Relaxed structures from a DFT study of a Si vacancy near the interface of Si4O5N2 on Si(001)

They can include metastable forms and reference structures, such as a clean host or a free molecule. Learned potentials proposed many of the starting structures, and made any amorphous part.

A periodic cell (H6N22O54Si153, charge -4), relaxed in r2SCAN:
235
Lattice="11.5491 0 0 0 11.5491 0 -0.5436 -0.5228 28.8671" pbc="T T T"
O 10.917 7.304 0.166
O 3.307 11.319 0.324
O 0.411 11.356 0.303
Si 10.315 11.421 0.538
Si 9.307 3.836 0.601
O 5.152 6.027 0.606
Si 2.198 3.564 0.696
Si 4.572 7.538 0.676
Si 4.949 11.258 0.669
Si 5.196 3.284 0.869
Si 9.486 7.452 1.05
Si 2.279 7.585 1.061
Si 1.856 11.353 1.153
Si 9.583 1.792 1.849
O 5.6 8.101 1.798
Si 9.574 9.587 2.006
Si 5.462 5.243 2.074
Si 1.799 5.521 2.071
Si 5.475 1.456 2.175
Si 1.845 1.828 2.268
Si 9.406 5.509 2.261
Si 5.537 9.672 2.325
Si 1.823 9.428 2.417
Si 7.589 1.726 3.285
Si 7.4 5.599 3.434
Si 7.623 9.647 3.42
Si 11.374 1.899 3.479
Si 11.419 5.552 3.499
Si 3.655 5.557 3.564
Si 11.355 9.427 3.576
Si 3.691 1.768 3.694
Si 3.693 9.532 3.787
Si 7.508 7.6 4.74
Si 7.592 -0.065 4.841
Si 7.511 3.65 4.769
Si 11.39 11.451 4.802
Si -0.087 7.483 4.911
Si -0.048 3.722 4.975
Si 3.607 3.709 5.022
Si 3.608 7.497 4.963
Si 3.63 11.446 5.06
Si 9.444 7.498 6.144
Si 9.495 -0.105 6.207
Si 5.628 3.697 6.216
Si 9.457 3.727 6.17
Si 5.619 7.519 6.186
Si 5.652 11.424 6.231
Si 1.674 -0.111 6.304
Si 1.746 7.191 6.445
Si 1.77 4.059 6.532
Si 1.732 1.883 7.534
Si 1.708 9.378 7.451
Si 5.604 9.46 7.543
Si 9.464 9.461 7.505
Si 5.617 1.779 7.588
Si 9.48 1.808 7.571
Si 5.565 5.619 7.604
Si 9.509 5.625 7.597
Si 3.358 5.606 8.632
Si 0.131 5.621 8.677
Si 3.615 9.459 8.845
Si -0.14 1.803 8.944
Si 3.654 1.77 8.901
Si 7.543 1.767 8.924
Si 7.535 5.627 8.887
Si -0.154 9.452 8.883
Si 7.54 9.476 8.887
Si 3.638 7.483 10.131
Si 3.659 -0.178 10.232
Si -0.166 3.784 10.198
Si 3.671 3.759 10.156
Si -0.167 7.487 10.169
Si -0.165 -0.166 10.264
Si 7.528 -0.164 10.291
Si 7.523 3.698 10.253
Si 7.528 7.56 10.254
Si 5.538 7.648 11.53
Si 1.769 -0.175 11.649
Si 5.559 -0.169 11.628
Si 9.468 -0.161 11.65
Si 9.468 3.643 11.559
Si 1.771 3.661 11.56
Si 5.565 3.685 11.565
Si 1.748 7.547 11.572
Si 9.492 7.602 11.565
Si 9.484 5.612 12.793
Si 5.538 5.695 12.793
Si 1.758 5.584 12.901
Si 1.746 1.767 13.008
Si 5.568 1.764 12.973
Si 9.439 1.765 13.017
Si 1.806 9.441 13.023
Si 9.442 9.48 13.036
Si 5.625 9.499 13.059
Si 7.517 5.77 13.996
Si -0.207 5.443 14.205
Si 3.694 5.669 14.263
Si -0.184 1.709 14.4
Si 7.481 1.71 14.356
Si 3.675 1.81 14.394
Si -0.149 9.42 14.356
Si 3.719 9.455 14.477
Si 7.553 9.633 14.485
Si 7.332 3.853 15.254
Si -0.122 7.366 15.497
Si 7.531 7.55 15.552
Si 3.615 3.805 15.714
Si -0.195 -0.237 15.784
Si 3.746 -0.106 15.782
Si -0.261 3.615 15.797
Si 3.738 7.473 15.834
Si 7.632 -0.021 16.046
Si 9.072 3.863 16.717
Si 9.488 7.088 16.742
Si 5.626 4.443 16.769
Si 5.785 6.794 16.911
Si 1.692 6.876 16.891
Si 1.75 0.172 16.991
Si 1.706 4.368 17.031
H 1.739 1.67 17.052
Si 5.591 -0.045 17.284
N 9.285 5.432 17.401
Si 9.675 -0.027 17.461
O 8.316 2.78 17.788
O 1.383 7.829 18.222
O 5.363 10.116 18.217
O 6.037 3.953 18.337
N 5.654 1.339 18.432
N 9.773 7.638 18.405
O 10.245 1.122 18.546
O 1.982 3.724 18.546
O 6.288 6.977 18.488
O 9.496 10.252 18.482
Si 6.905 2.604 18.586
Si 9.698 6.01 18.925
Si 1.843 -0.053 19.325
Si 9.395 8.94 19.408
O 11.122 5.442 19.464
Si 4.427 9.944 19.548
N 3.556 -0.102 19.627
O 3.415 8.669 19.58
Si 1.804 8.372 19.67
Si 4.543 1.32 19.782
Si 7.139 7.066 19.859
Si 10.874 1.324 20.035
N 1.05 1.491 19.952
Si 1.924 3.043 20.013
N 7.804 8.668 20.01
N 1.183 9.989 20.041
O 7.404 2.321 20.102
N 8.487 5.93 20.117
N 3.485 2.529 20.571
O 1.351 7.105 20.68
O 7.562 -0.302 20.817
Si 0.44 5.703 20.812
O 10.371 9.028 20.767
O 5.412 9.707 20.816
O 10.616 0.002 20.928
O 10.157 2.502 20.908
H 6.151 6.841 20.918
O 1.325 4.298 20.973
Si 7.018 9.74 21.065
Si 7.048 1.189 21.224
Si -0.095 10.194 21.173
N 5.369 1.159 21.345
Si 9.012 5.654 21.722
N 10.747 5.871 22.033
H 2.899 0.523 22.088
Si 3.879 1.611 22.069
O 8.625 4.162 22.22
Si 9.255 2.678 22.265
O 7.995 1.659 22.452
O 8.095 6.698 22.558
O 7.315 9.268 22.603
O 0.557 10.368 22.665
Si 7.23 7.818 23.328
O 5.641 7.429 23.378
O 3.951 2.047 23.642
O 10.165 2.46 23.575
Si 10.954 6.166 23.724
H 1.22 4.704 23.752
O 10.801 7.754 24.066
Si 1.013 10.894 24.16
N 0.854 5.462 24.314
O 3.234 8.088 24.338
O 2.517 -0.055 24.372
H 7.077 4.386 24.352
O 9.637 5.546 24.461
O 0.053 0.562 24.606
Si 4.714 7.514 24.708
Si 3.59 1.049 24.926
N 7.835 7.758 24.927
Si 10.489 1.677 24.954
N 0.881 9.487 25.12
N 7.109 4.96 25.182
Si 8.382 6.095 25.341
Si 10.906 8.76 25.347
O 4.922 0.274 25.42
O 4.608 6.026 25.382
O 9.793 9.924 25.431
Si 2.201 8.505 25.546
O 9.213 0.921 25.601
N 5.377 8.624 25.833
O 11.018 2.786 25.986
Si 1.346 5.545 25.978
N 7.275 10.559 26.034
O 3.037 1.966 26.134
Si 7.057 8.837 26.055
Si 5.736 5.144 26.196
O 1.808 7.078 26.203
Si 8.905 11.019 26.268
O 2.481 4.47 26.389
O 2.963 9.396 26.639
Si 5.926 -0.08 26.678
O 10.887 7.91 26.711
N 5.099 3.676 26.811
Si 3.404 3.293 27.049
N 0 5.255 27.008
N 8.873 6.168 26.955
Si 4.447 9.104 27.198
O 6.48 1.308 27.301
Si -0.389 3.613 27.375
O 6.306 6.048 27.422
Si 10.463 6.514 27.444
O 7.462 8.383 27.561
O 9.251 11.014 27.843
N 5.095 10.538 27.888
Si 6.077 2.754 27.974
Si 7.638 6.8 27.99
O 0.743 2.842 28.206
O 4.337 7.86 28.195
O 9.881 3.588 28.315
O 7.446 3.444 28.478
H 1.231 7.294 28.56
N 3.193 2.99 28.745

A periodic cell (H6N22O54Si153, charge -4), relaxed in r2SCAN:
235
Lattice="11.5491 0 0 0 11.5491 0 -0.5436 -0.5228 28.8671" pbc="T T T"
O 10.906 7.301 0.167
O 3.283 11.319 0.303
O 0.393 11.356 0.302
Si 10.298 11.421 0.538
Si 9.297 3.837 0.598
O 5.145 6.027 0.609
Si 2.19 3.562 0.692
Si 4.567 7.538 0.672
Si 4.925 11.257 0.654
Si 5.188 3.283 0.868
Si 9.47 7.452 1.044
Si 2.272 7.586 1.057
Si 1.841 11.353 1.142
Si 9.557 1.789 1.846
O 5.589 8.105 1.797
Si 9.549 9.586 2
Si 5.465 5.243 2.074
Si 1.786 5.521 2.063
Si 5.474 1.445 2.158
Si 1.835 1.826 2.263
Si 9.379 5.512 2.256
Si 5.528 9.68 2.312
Si 1.813 9.43 2.412
Si 7.572 1.732 3.294
Si 7.604 9.651 3.424
Si 11.353 1.874 3.457
Si 7.387 5.603 3.453
Si 11.399 5.555 3.481
Si 3.645 5.556 3.552
Si 11.338 9.442 3.559
Si 3.692 1.744 3.676
Si 3.688 9.545 3.775
Si 7.515 7.609 4.748
Si 7.593 -0.061 4.848
Si 7.519 3.653 4.785
Si 11.363 11.448 4.814
Si 11.377 3.707 4.928
Si 3.652 7.501 4.941
Si 11.351 7.494 4.878
Si 3.653 3.696 4.988
Si 3.635 11.444 5.071
Si 9.484 -0.101 6.238
Si 5.639 3.695 6.236
Si 9.418 3.788 6.243
Si 9.401 7.449 6.21
Si 5.635 7.533 6.204
Si 5.657 11.428 6.243
Si 1.667 -0.114 6.294
Si 1.708 7.425 6.3
Si 1.718 3.796 6.358
Si 1.677 9.447 7.544
Si 9.476 9.45 7.52
Si 1.695 1.808 7.625
Si 5.629 1.778 7.608
Si 9.495 1.826 7.589
Si 5.648 5.627 7.613
Si 5.618 9.471 7.564
Si 9.72 5.637 7.723
Si 1.354 5.636 7.888
Si 3.59 5.629 8.843
Si 3.667 1.769 8.921
Si 7.557 1.778 8.942
Si 7.633 5.632 8.875
Si 3.633 9.477 8.87
Si 7.556 9.474 8.907
Si 11.376 1.871 9.038
Si 11.36 9.389 8.971
Si -0.142 4.01 10.047
Si -0.143 7.256 10.014
Si 3.643 7.56 10.24
Si -0.172 -0.167 10.258
Si 3.655 -0.17 10.267
Si 7.541 -0.159 10.303
Si 3.669 3.708 10.25
Si 7.571 3.715 10.265
Si 7.578 7.552 10.266
Si 9.563 3.649 11.511
Si 1.69 3.661 11.545
Si 9.589 7.588 11.514
Si 5.572 -0.161 11.638
Si 5.615 3.691 11.585
Si 1.665 7.548 11.562
Si 5.597 7.651 11.562
Si 1.75 -0.175 11.667
Si 9.48 -0.161 11.665
Si 9.502 5.609 12.766
Si 5.554 5.695 12.822
Si 1.761 5.585 12.892
Si 1.747 1.778 13.01
Si 5.575 1.766 12.989
Si 9.454 1.787 12.998
Si 1.806 9.43 13.027
Si 9.459 9.453 13.011
Si 5.629 9.512 13.079
Si 7.551 5.768 13.996
Si -0.203 5.442 14.199
Si 7.503 1.721 14.348
Si 3.691 5.671 14.266
Si -0.182 1.709 14.4
Si 3.673 1.81 14.401
Si -0.149 9.417 14.356
Si 3.715 9.46 14.487
Si 7.581 9.624 14.474
Si 7.344 3.856 15.257
Si -0.115 7.362 15.496
Si 7.541 7.547 15.552
Si 3.621 3.806 15.718
Si -0.188 -0.24 15.782
Si 3.756 -0.104 15.791
Si -0.255 3.615 15.797
Si 3.744 7.475 15.836
Si 7.622 -0.018 16.041
Si 9.079 3.859 16.723
Si 9.497 7.086 16.741
Si 5.632 4.444 16.769
Si 5.789 6.795 16.907
Si 1.698 6.876 16.892
Si 1.755 0.172 16.991
Si 1.71 4.369 17.031
H 1.742 1.67 17.056
Si 5.592 -0.044 17.293
Si 9.677 -0.038 17.449
N 9.287 5.431 17.404
O 8.319 2.78 17.798
O 1.385 7.825 18.226
O 5.368 10.118 18.233
O 6.04 3.956 18.34
N 5.656 1.341 18.442
N 9.773 7.637 18.408
O 10.237 1.114 18.539
O 6.288 6.977 18.488
O 9.483 10.251 18.479
Si 6.905 2.607 18.592
O 1.982 3.727 18.55
Si 9.696 6.01 18.926
Si 1.842 -0.053 19.324
Si 9.389 8.939 19.407
O 11.119 5.441 19.468
N 3.553 -0.101 19.635
O 3.413 8.67 19.589
Si 4.425 9.945 19.556
Si 1.803 8.371 19.672
Si 4.54 1.322 19.786
N 1.044 1.491 19.949
Si 7.135 7.065 19.858
Si 10.867 1.321 20.026
Si 1.919 3.043 20.013
N 7.8 8.667 20.013
N 1.179 9.989 20.042
O 7.4 2.326 20.111
N 8.484 5.929 20.118
N 3.479 2.528 20.576
O 1.348 7.105 20.686
O 7.556 -0.302 20.822
Si 0.438 5.703 20.814
O 10.364 9.029 20.768
O 5.407 9.707 20.828
O 10.611 0.002 20.925
O 10.151 2.498 20.903
H 6.15 6.839 20.919
O 1.32 4.297 20.978
Si 7.014 9.74 21.066
Si 7.042 1.19 21.228
Si -0.101 10.194 21.169
N 5.364 1.161 21.353
Si 9.008 5.651 21.719
N 10.742 5.871 22.034
H 2.893 0.522 22.093
Si 3.871 1.612 22.07
O 8.624 4.159 22.222
Si 9.25 2.673 22.261
O 7.991 1.657 22.456
O 8.091 6.689 22.564
O 7.314 9.265 22.605
O 0.545 10.368 22.666
Si 7.224 7.814 23.323
O 5.635 7.425 23.374
O 3.938 2.05 23.645
O 10.16 2.454 23.573
H 1.235 4.724 23.741
Si 10.946 6.163 23.723
O 10.788 7.751 24.07
Si 1.002 10.892 24.158
H 7.07 4.385 24.347
N 0.847 5.461 24.315
O 3.224 8.082 24.334
O 2.506 -0.057 24.375
O 9.634 5.541 24.467
O 0.043 0.556 24.615
Si 4.706 7.51 24.701
Si 3.579 1.049 24.924
N 7.826 7.754 24.926
Si 10.479 1.673 24.952
N 0.872 9.484 25.119
N 7.102 4.957 25.179
Si 8.375 6.092 25.337
Si 10.897 8.758 25.348
O 4.911 0.273 25.418
O 4.6 6.022 25.378
O 9.783 9.921 25.439
Si 2.191 8.501 25.541
O 9.204 0.92 25.605
N 5.368 8.621 25.827
O 11.005 2.784 25.987
Si 1.338 5.544 25.977
Si 7.048 8.835 26.049
N 7.264 10.557 26.031
O 3.028 1.962 26.136
Si 5.728 5.141 26.19
O 1.801 7.076 26.206
Si 8.893 11.018 26.269
O 2.472 4.468 26.39
O 2.954 9.39 26.635
Si 5.915 -0.082 26.673
O 10.88 7.909 26.715
N 5.091 3.673 26.809
Si 3.396 3.291 27.046
N -0.008 5.254 27.009
N 8.864 6.166 26.954
Si 4.438 9.098 27.19
O 6.468 1.303 27.303
Si -0.398 3.612 27.373
O 6.296 6.043 27.42
Si 10.453 6.513 27.443
O 7.45 8.382 27.557
O 9.227 11.012 27.848
N 5.082 10.534 27.882
Si 6.067 2.752 27.97
Si 7.627 6.799 27.983
O 0.733 2.84 28.206
O 4.331 7.855 28.19
O 9.876 3.591 28.32
O 7.438 3.44 28.474
H 1.219 7.294 28.558
N 3.185 2.99 28.744

A periodic cell (H6N22O54Si153, charge -3, net moment 1 μB), relaxed in r2SCAN:
235
Lattice="11.5491 0 0 0 11.5491 0 -0.5436 -0.5228 28.8671" pbc="T T T"
O 10.902 7.295 0.168
O 0.393 11.328 0.323
O 3.286 11.299 0.331
Si 10.296 11.399 0.536
Si 9.293 3.826 0.596
O 5.117 6.006 0.617
Si 2.183 3.552 0.692
Si 4.552 7.522 0.676
Si 4.926 11.234 0.677
Si 5.175 3.274 0.868
Si 9.467 7.434 1.043
Si 2.259 7.574 1.063
Si 1.84 11.335 1.162
Si 9.555 1.771 1.83
O 5.576 8.072 1.813
Si 9.549 9.563 2.009
Si 5.434 5.23 2.084
Si 1.78 5.51 2.073
Si 5.459 1.443 2.167
Si 1.831 1.815 2.264
Si 9.385 5.497 2.26
Si 1.806 9.408 2.428
Si 5.49 9.635 2.352
Si 7.568 1.715 3.277
Si 11.345 1.86 3.444
Si 7.376 5.594 3.43
Si 7.592 9.641 3.416
Si 11.398 5.535 3.497
Si 3.62 5.533 3.583
Si 11.336 9.406 3.578
Si 3.677 1.733 3.688
Si 3.649 9.47 3.834
Si 7.465 7.6 4.724
Si 7.578 -0.07 4.836
Si 7.479 3.642 4.756
Si 11.371 11.432 4.797
Si 11.441 3.674 4.931
Si 11.41 7.462 4.92
Si 3.591 3.677 5.025
Si 3.555 7.426 5.049
Si 3.627 11.416 5.059
Si 9.389 7.516 6.129
Si 9.481 -0.104 6.202
Si 5.612 3.69 6.223
Si 9.423 3.715 6.152
Si 5.605 7.518 6.202
Si 5.647 11.42 6.232
Si 1.668 11.411 6.283
Si 1.697 3.907 6.46
Si 1.635 7.225 6.543
Si 1.728 1.82 7.548
Si 9.5 5.634 7.548
Si 1.699 9.407 7.504
Si 9.454 9.47 7.504
Si 5.62 1.774 7.589
Si 9.472 1.808 7.564
Si 5.63 5.619 7.607
Si 5.606 9.466 7.55
Si 0.147 5.711 8.537
Si 3.509 5.666 8.706
Si -0.148 1.816 8.937
Si 3.662 1.784 8.902
Si 7.545 1.77 8.925
Si 7.579 5.63 8.904
Si 3.63 9.486 8.864
Si 7.542 9.487 8.894
Si 11.375 9.5 8.901
Si -0.094 3.838 10.119
Si -0.127 7.518 10.145
Si 3.67 -0.154 10.247
Si 3.706 3.773 10.16
Si 3.691 7.534 10.175
Si 7.536 -0.153 10.297
Si -0.167 -0.131 10.282
Si 7.556 3.701 10.253
Si 7.559 7.572 10.258
Si 1.798 3.69 11.545
Si 9.529 3.682 11.514
Si 5.573 -0.149 11.636
Si 5.601 3.702 11.569
Si 1.772 7.567 11.574
Si 9.529 7.607 11.553
Si 5.589 7.673 11.561
Si 1.777 -0.156 11.655
Si 9.474 -0.139 11.658
Si 9.511 5.625 12.787
Si 5.56 5.707 12.803
Si 1.777 5.603 12.9
Si 1.765 1.792 12.999
Si 5.589 1.783 12.976
Si 9.476 1.804 12.994
Si 1.824 9.459 13.027
Si 9.475 9.491 13.027
Si 5.648 9.526 13.077
Si 7.544 5.781 13.994
Si -0.186 5.454 14.205
Si 7.512 1.743 14.338
Si 3.711 5.685 14.266
Si -0.161 1.729 14.395
Si 3.691 1.831 14.391
Si -0.128 9.432 14.36
Si 3.735 9.47 14.483
Si 7.586 9.639 14.482
Si 7.353 3.871 15.255
Si -0.104 7.375 15.498
Si 7.554 7.557 15.552
Si 3.63 3.821 15.715
Si -0.174 -0.22 15.777
Si 3.754 -0.087 15.778
Si -0.243 3.628 15.799
Si 3.753 7.487 15.837
Si 7.649 0.001 16.031
Si 9.088 3.87 16.721
Si 9.507 7.093 16.745
Si 5.643 4.455 16.768
Si 5.802 6.808 16.909
Si 1.707 6.887 16.897
Si 1.764 0.185 16.993
H 1.751 1.683 17.049
Si 1.723 4.379 17.037
Si 5.6 -0.028 17.278
N 9.303 5.438 17.401
Si 9.693 -0.023 17.454
O 8.327 2.783 17.781
O 1.388 7.838 18.221
O 5.374 10.129 18.201
O 6.054 3.964 18.332
N 5.664 1.351 18.425
N 9.784 7.644 18.403
O 10.253 1.126 18.538
O 1.997 3.729 18.545
O 6.302 6.987 18.482
O 9.502 10.254 18.464
Si 6.917 2.612 18.586
Si 9.709 6.017 18.928
Si 1.853 -0.046 19.329
Si 9.402 8.947 19.404
O 11.134 5.45 19.463
Si 4.439 9.952 19.535
N 3.568 -0.094 19.615
O 3.426 8.677 19.563
Si 1.815 8.379 19.67
Si 4.552 1.328 19.78
N 1.058 1.497 19.946
Si 7.148 7.073 19.857
Si 10.881 1.329 20.03
Si 1.934 3.049 20.015
N 7.814 8.674 20.005
N 1.195 9.996 20.041
O 7.415 2.324 20.099
N 8.494 5.935 20.114
N 3.493 2.53 20.573
O 1.361 7.111 20.678
O 7.573 -0.3 20.814
Si 0.449 5.71 20.815
O 10.38 9.034 20.758
O 5.422 9.713 20.802
O 10.623 0.005 20.919
O 10.164 2.504 20.904
H 6.155 6.849 20.911
O 1.332 4.303 20.972
Si 7.025 9.744 21.062
Si 7.057 1.191 21.222
Si -0.088 10.198 21.171
N 5.378 1.161 21.34
Si 9.015 5.656 21.721
N 10.75 5.875 22.032
H 2.91 0.516 22.083
Si 3.888 1.606 22.069
O 8.631 4.162 22.215
Si 9.261 2.679 22.263
O 8.001 1.661 22.449
O 8.09 6.695 22.556
O 7.312 9.265 22.599
O 0.554 10.367 22.666
Si 7.223 7.815 23.325
O 5.634 7.428 23.378
O 3.96 2.033 23.645
O 10.166 2.454 23.575
Si 10.95 6.163 23.725
H 1.218 4.702 23.755
O 10.794 7.75 24.069
Si 1.007 10.889 24.162
H 7.064 4.381 24.348
N 0.848 5.458 24.317
O 3.224 8.082 24.343
O 2.511 -0.062 24.371
O 9.631 5.542 24.458
O 0.046 0.554 24.613
Si 4.705 7.506 24.707
Si 3.585 1.04 24.928
N 7.826 7.751 24.927
Si 10.481 1.669 24.954
N 0.873 9.483 25.125
N 7.101 4.951 25.181
Si 8.373 6.087 25.335
Si 10.897 8.756 25.349
O 4.907 0.261 25.442
O 4.6 6.018 25.38
O 9.781 9.916 25.429
Si 2.191 8.498 25.55
O 9.204 0.914 25.605
N 5.368 8.613 25.839
O 11.005 2.78 25.988
Si 1.336 5.541 25.98
N 7.263 10.551 26.044
O 3.023 1.961 26.129
Si 7.048 8.828 26.056
Si 5.726 5.134 26.192
O 1.797 7.073 26.211
Si 8.895 11.011 26.266
O 2.47 4.466 26.397
Si 5.915 -0.093 26.694
O 10.875 7.907 26.715
O 2.953 9.382 26.65
N 5.088 3.665 26.812
Si 3.392 3.285 27.044
N -0.011 5.25 27.012
N 8.862 6.158 26.952
Si 4.438 9.087 27.202
O 6.466 1.293 27.324
Si -0.405 3.608 27.373
O 6.291 6.031 27.428
Si 10.45 6.509 27.442
O 7.45 8.371 27.564
O 9.244 10.995 27.843
N 5.085 10.517 27.908
Si 6.061 2.748 27.975
Si 7.624 6.786 27.983
O 0.719 2.833 28.214
O 4.333 7.846 28.206
O 9.863 3.586 28.314
O 7.425 3.44 28.488
H 1.207 7.288 28.565
N 3.176 2.977 28.744

A periodic cell (H6N22O54Si153, charge -3, net moment 1 μB), relaxed in r2SCAN:
235
Lattice="11.5491 0 0 0 11.5491 0 -0.5436 -0.5228 28.8671" pbc="T T T"
O 10.891 7.295 0.171
O 0.37 11.339 0.314
O 3.259 11.303 0.314
Si 10.275 11.411 0.537
Si 9.281 3.832 0.597
O 5.11 6.009 0.612
Si 2.174 3.553 0.685
Si 4.543 7.525 0.669
Si 4.898 11.24 0.663
Si 5.167 3.277 0.864
Si 9.452 7.44 1.038
Si 2.249 7.577 1.055
Si 1.818 11.34 1.149
Si 9.535 1.78 1.842
O 5.566 8.079 1.803
Si 9.522 9.571 1.999
Si 5.435 5.234 2.077
Si 1.764 5.512 2.062
Si 5.442 1.443 2.16
Si 1.813 1.818 2.259
Si 9.358 5.504 2.257
Si 5.488 9.647 2.328
Si 1.785 9.413 2.414
Si 7.543 1.716 3.281
Si 11.332 1.86 3.449
Si 7.361 5.596 3.444
Si 7.573 9.64 3.419
Si 11.377 5.544 3.48
Si 3.612 5.542 3.562
Si 11.312 9.426 3.559
Si 3.659 1.733 3.681
Si 3.644 9.502 3.798
Si 7.466 7.603 4.736
Si 7.574 -0.072 4.839
Si 7.473 3.637 4.761
Si 11.349 11.435 4.805
Si 11.347 3.69 4.921
Si 11.316 7.478 4.883
Si 3.613 3.69 5.005
Si 3.587 7.458 4.993
Si 3.627 11.421 5.061
Si 9.47 -0.113 6.223
Si 5.609 3.685 6.235
Si 9.371 3.757 6.204
Si 5.597 7.527 6.208
Si 9.354 7.459 6.186
Si 5.645 11.418 6.238
Si 1.662 11.404 6.271
Si 1.666 3.762 6.381
Si 1.619 7.384 6.377
Si 9.461 9.448 7.515
Si 1.709 1.761 7.608
Si 5.625 1.768 7.602
Si 9.479 1.813 7.57
Si 5.604 5.621 7.605
Si 9.616 5.619 7.639
Si 1.675 9.442 7.551
Si 5.609 9.467 7.564
Si 1.297 5.552 8.015
Si 3.674 1.759 8.921
Si 7.556 1.772 8.935
Si 3.575 5.62 8.898
Si 7.591 5.634 8.869
Si 3.634 9.476 8.874
Si 7.549 9.478 8.904
Si -0.165 1.827 8.991
Si 11.356 9.443 8.957
Si -0.008 3.937 10.001
Si -0.074 7.373 10.055
Si 7.594 3.716 10.244
Si -0.167 -0.152 10.278
Si 3.667 -0.172 10.271
Si 7.545 -0.156 10.301
Si 3.724 3.689 10.265
Si 3.668 7.572 10.258
Si 7.591 7.556 10.256
Si 9.615 3.71 11.443
Si 9.605 7.599 11.501
Si 5.584 -0.157 11.641
Si 1.766 3.666 11.567
Si 5.662 3.691 11.597
Si 1.716 7.586 11.6
Si 5.625 7.658 11.572
Si 1.767 -0.165 11.672
Si 9.484 -0.141 11.662
Si 9.537 5.629 12.756
Si 5.578 5.7 12.824
Si 1.786 5.602 12.9
Si 1.773 1.782 13.02
Si 5.604 1.769 12.992
Si 9.502 1.829 12.957
Si 9.486 9.471 13.005
Si 1.833 9.459 13.055
Si 5.649 9.521 13.084
Si 7.579 5.776 13.986
Si -0.18 5.452 14.2
Si 7.544 1.748 14.325
Si 3.716 5.682 14.271
Si -0.16 1.726 14.396
Si 3.702 1.825 14.404
Si -0.131 9.43 14.363
Si 3.743 9.475 14.501
Si 7.605 9.63 14.469
Si 7.368 3.871 15.253
Si -0.097 7.372 15.497
Si 7.566 7.552 15.545
Si 3.64 3.818 15.721
Si -0.172 -0.223 15.778
Si 3.769 -0.087 15.795
Si -0.236 3.627 15.797
Si 3.763 7.486 15.841
Si 7.651 0.002 16.021
Si 9.098 3.867 16.724
Si 9.515 7.092 16.744
Si 5.654 4.455 16.765
Si 5.811 6.806 16.902
Si 1.714 6.886 16.896
Si 1.767 0.185 16.992
H 1.753 1.683 17.048
Si 1.728 4.379 17.036
Si 5.608 -0.024 17.286
Si 9.696 -0.027 17.449
N 9.306 5.437 17.402
O 8.334 2.782 17.785
O 1.393 7.836 18.224
O 5.388 10.133 18.215
O 6.065 3.969 18.332
N 5.671 1.356 18.433
N 9.785 7.645 18.403
O 10.252 1.124 18.533
O 1.998 3.733 18.548
O 6.31 6.99 18.476
O 9.494 10.256 18.463
Si 6.924 2.616 18.59
Si 9.71 6.019 18.928
Si 1.855 -0.043 19.327
Si 9.401 8.949 19.402
O 11.134 5.452 19.467
Si 4.442 9.956 19.54
N 3.57 -0.091 19.617
O 3.428 8.681 19.567
Si 1.818 8.381 19.671
Si 4.554 1.332 19.781
N 1.057 1.499 19.946
Si 7.149 7.074 19.855
Si 10.881 1.33 20.025
Si 1.933 3.052 20.016
N 7.813 8.676 20.008
N 1.196 9.998 20.043
O 7.418 2.329 20.105
N 8.494 5.937 20.115
N 3.492 2.533 20.575
O 1.361 7.115 20.682
O 7.571 -0.298 20.818
Si 0.449 5.713 20.816
O 10.379 9.036 20.757
O 5.42 9.715 20.811
O 10.622 0.007 20.916
O 10.163 2.506 20.901
H 6.154 6.849 20.907
O 1.332 4.306 20.976
Si 7.024 9.746 21.063
Si 7.057 1.194 21.224
Si -0.09 10.201 21.167
N 5.378 1.167 21.344
Si 9.013 5.657 21.719
N 10.748 5.879 22.034
H 2.91 0.517 22.084
Si 3.886 1.61 22.068
O 8.633 4.164 22.216
Si 9.261 2.679 22.259
O 8.002 1.661 22.453
O 8.088 6.692 22.559
O 7.312 9.266 22.601
O 0.545 10.37 22.667
Si 7.219 7.815 23.321
O 5.629 7.429 23.374
O 3.951 2.039 23.646
O 10.168 2.454 23.571
H 1.224 4.718 23.75
Si 10.944 6.166 23.726
O 10.783 7.751 24.077
Si 0.997 10.891 24.162
H 7.058 4.383 24.346
N 0.841 5.461 24.319
O 3.215 8.081 24.339
O 2.502 -0.059 24.37
O 9.627 5.541 24.462
O 0.038 0.554 24.624
Si 4.698 7.508 24.701
Si 3.574 1.044 24.924
N 7.818 7.752 24.926
Si 10.472 1.671 24.952
N 0.864 9.485 25.124
N 7.095 4.952 25.18
Si 8.368 6.089 25.332
O 4.896 0.264 25.438
O 4.593 6.019 25.376
Si 10.889 8.758 25.354
O 9.772 9.919 25.445
Si 2.183 8.5 25.545
O 9.193 0.918 25.603
N 5.359 8.615 25.834
O 10.986 2.784 25.99
Si 1.328 5.545 25.98
N 7.251 10.553 26.041
O 3.014 1.962 26.13
Si 7.039 8.83 26.05
Si 5.719 5.136 26.188
O 1.79 7.076 26.213
Si 8.881 11.017 26.268
O 2.462 4.469 26.398
O 2.945 9.387 26.643
Si 5.903 -0.091 26.688
O 10.87 7.911 26.723
N 5.08 3.668 26.81
Si 3.384 3.287 27.041
N -0.018 5.253 27.015
N 8.854 6.161 26.952
Si 4.428 9.089 27.194
O 6.454 1.294 27.322
Si -0.415 3.612 27.372
O 6.282 6.033 27.426
Si 10.441 6.511 27.444
O 7.439 8.375 27.561
N 5.071 10.521 27.903
O 9.212 11.014 27.851
Si 6.053 2.749 27.97
Si 7.614 6.791 27.978
O 0.711 2.832 28.208
O 4.318 7.846 28.197
O 9.863 3.594 28.328
O 7.42 3.438 28.481
H 1.198 7.287 28.557
N 3.168 2.981 28.741
